Relaxed structures: Pnnm RuP2(101) on C2/m Ga2O3(100)

1 cell of RuP2(101) on 2 of Ga2O3(100), with [10-1] along [001]; the film is strained by +3.2% and −1.0% in the plane and −0.1% along its normal. The learned potential PET-MAD placed the film on the substrate, for up to three pairs of terminations. DFT then relaxed up to 6 Å on each side of the interface, with the rest of the substrate held and the rest of the film rigid, and the same atoms of each slab alone.

The interface (32 Ga, 48 O, 36 P and 18 Ru atoms), relaxed in r2SCAN+rVV10:
134
Lattice="0 5.807 0 -6.0793 0 0 0 0 57.6" pbc="T T F"
O -4.562 1.219 6.522
O -1.522 1.219 6.522
O -4.56 4.522 6.541
O -1.52 4.522 6.541
Ga -3.042 5.777 6.799
Ga -0.002 5.777 6.799
Ga -4.56 2.866 7.4
Ga -1.52 2.866 7.4
O -3.04 2.854 8.462
O 0 2.854 8.462
O -3.04 5.8 8.69
O 0 5.8 8.69
Ga -4.559 5.769 9.705
Ga -1.52 5.769 9.705
Ga -3.042 2.958 10.411
Ga -0.002 2.958 10.411
O -4.561 4.153 10.546
O -1.522 4.153 10.546
O -4.561 1.573 10.615
O -1.521 1.573 10.615
O -3.04 2.749 12.434
O 0 2.749 12.434
O -3.04 0.141 12.522
O 0 0.141 12.522
Ga -4.559 1.353 12.602
Ga -1.52 1.353 12.602
Ga -3.04 4.341 13.41
Ga 0 4.341 13.41
O -4.559 4.299 14.449
O -1.52 4.299 14.449
O -4.559 1.485 14.532
O -1.52 1.485 14.532
Ga -3.04 1.442 15.571
Ga 0 1.442 15.571
Ga -4.559 4.431 16.379
Ga -1.52 4.431 16.379
O -3.04 3.035 16.547
O 0 3.035 16.547
O -3.04 5.643 16.459
O 0 5.643 16.459
O -4.559 4.206 18.375
O -1.52 4.206 18.375
O -4.559 1.599 18.464
O -1.52 1.599 18.464
Ga -3.04 2.811 18.544
Ga 0 2.811 18.544
Ga -4.559 5.799 19.351
Ga -1.52 5.799 19.351
O -3.04 5.756 20.39
O 0 5.756 20.39
O -3.04 2.943 20.474
O 0 2.943 20.474
Ga -4.559 2.9 21.513
Ga -1.52 2.9 21.513
Ga -3.04 0.081 22.32
Ga 0 0.081 22.32
O -4.559 1.293 22.4
O -1.52 1.293 22.4
O -4.559 4.492 22.488
O -1.52 4.492 22.488
O -6.064 3.044 24.327
O -6.073 5.657 24.317
O -3.046 5.655 24.333
O -3.057 3.035 24.397
Ga -1.52 4.23 24.456
Ga -4.562 4.256 24.474
Ga -6.056 1.463 25.244
Ga -3.054 1.435 25.313
O -1.486 1.487 26.274
O -4.588 1.443 26.357
O -4.587 4.325 26.422
O -1.502 4.275 26.364
Ga -3.026 4.225 27.41
Ga -0.031 4.399 27.43
O -2.936 0.083 28.115
Ga -1.565 1.399 28.181
Ga -4.466 1.241 28.305
O -0.123 0.191 28.362
O -3.009 2.669 28.41
O -0.028 2.928 28.613
P -5.831 3.379 30.372
P -4.355 0.531 30.591
Ru -0.461 5.594 30.821
Ru -3.617 2.726 30.857
P -1.329 1.974 31.134
P -2.755 4.875 31.076
P -4.369 1.99 32.86
P -5.863 4.886 32.871
Ru -0.569 1.3 33.263
Ru -3.566 4.201 33.273
P -2.815 0.582 33.678
P -1.336 3.491 33.696
P -5.851 0.514 35.376
P -4.349 3.407 35.37
Ru -0.544 2.71 35.779
Ru -3.581 5.613 35.78
P -2.809 2.01 36.19
P -1.313 4.901 36.181
P -5.851 1.923 37.887
P -4.349 4.816 37.881
Ru -3.581 1.215 38.291
Ru -0.544 4.119 38.29
P -1.313 0.503 38.692
P -2.809 3.419 38.701
P -4.349 0.417 40.392
P -5.851 3.332 40.398
Ru -3.581 2.624 40.802
Ru -0.544 5.528 40.801
P -1.313 1.912 41.203
P -2.809 4.827 41.212
P -4.349 1.826 42.903
P -5.851 4.741 42.909
Ru -0.544 1.129 43.312
Ru -3.581 4.033 43.313
P -2.809 0.429 43.723
P -1.313 3.32 43.714
P -5.851 0.342 45.42
P -4.349 3.235 45.414
Ru -0.544 2.538 45.823
Ru -3.581 5.441 45.824
P -2.809 1.838 46.234
P -1.313 4.729 46.225
P -5.835 1.79 47.924
P -4.368 4.691 47.918
Ru -3.592 1.071 48.303
Ru -0.531 3.976 48.304
P -1.308 0.382 48.719
P -2.817 3.285 48.721
P -4.363 0.393 50.616
P -5.838 3.3 50.618
Ru -3.502 2.586 50.726
Ru -0.622 5.492 50.725
P -1.357 1.831 51.125
P -2.764 4.73 51.111

The strained slab of Pnnm RuP2(101) alone (36 P and 18 Ru atoms), relaxed in r2SCAN+rVV10:
54
Lattice="0 5.807 0 -6.0793 0 0 0 0 34.56" pbc="T T F"
P -4.411 0.277 6.951
P -5.824 3.18 6.953
Ru -3.686 2.427 7.313
Ru -0.47 5.33 7.313
P -1.347 1.72 7.511
P -2.809 4.624 7.512
P -4.386 1.785 9.356
P -5.851 4.691 9.358
Ru -0.571 1.102 9.745
Ru -3.586 4.004 9.745
P -2.821 0.385 10.153
P -1.336 3.289 10.15
P -5.868 0.324 11.848
P -4.366 3.217 11.841
Ru -0.561 2.52 12.25
Ru -3.598 5.423 12.251
P -2.827 1.82 12.661
P -1.331 4.711 12.653
P -5.868 1.733 14.359
P -4.366 4.625 14.352
Ru -3.598 1.025 14.762
Ru -0.561 3.929 14.761
P -1.331 0.313 15.164
P -2.827 3.228 15.172
P -4.366 0.227 16.863
P -5.868 3.142 16.87
Ru -3.598 2.434 17.273
Ru -0.561 5.337 17.272
P -1.331 1.721 17.675
P -2.827 4.637 17.683
P -4.366 1.636 19.374
P -5.868 4.55 19.381
Ru -0.561 0.939 19.783
Ru -3.598 3.842 19.784
P -2.827 0.239 20.194
P -1.331 3.13 20.186
P -5.868 0.152 21.892
P -4.366 3.045 21.885
Ru -0.561 2.348 22.294
Ru -3.598 5.251 22.295
P -2.827 1.647 22.705
P -1.331 4.539 22.697
P -5.852 1.6 24.395
P -4.386 4.5 24.389
Ru -3.609 0.881 24.774
Ru -0.549 3.786 24.775
P -1.325 0.192 25.191
P -2.834 3.094 25.192
P -4.38 0.203 27.087
P -5.856 3.109 27.089
Ru -3.519 2.396 27.197
Ru -0.639 5.302 27.197
P -1.374 1.641 27.597
P -2.781 4.54 27.582
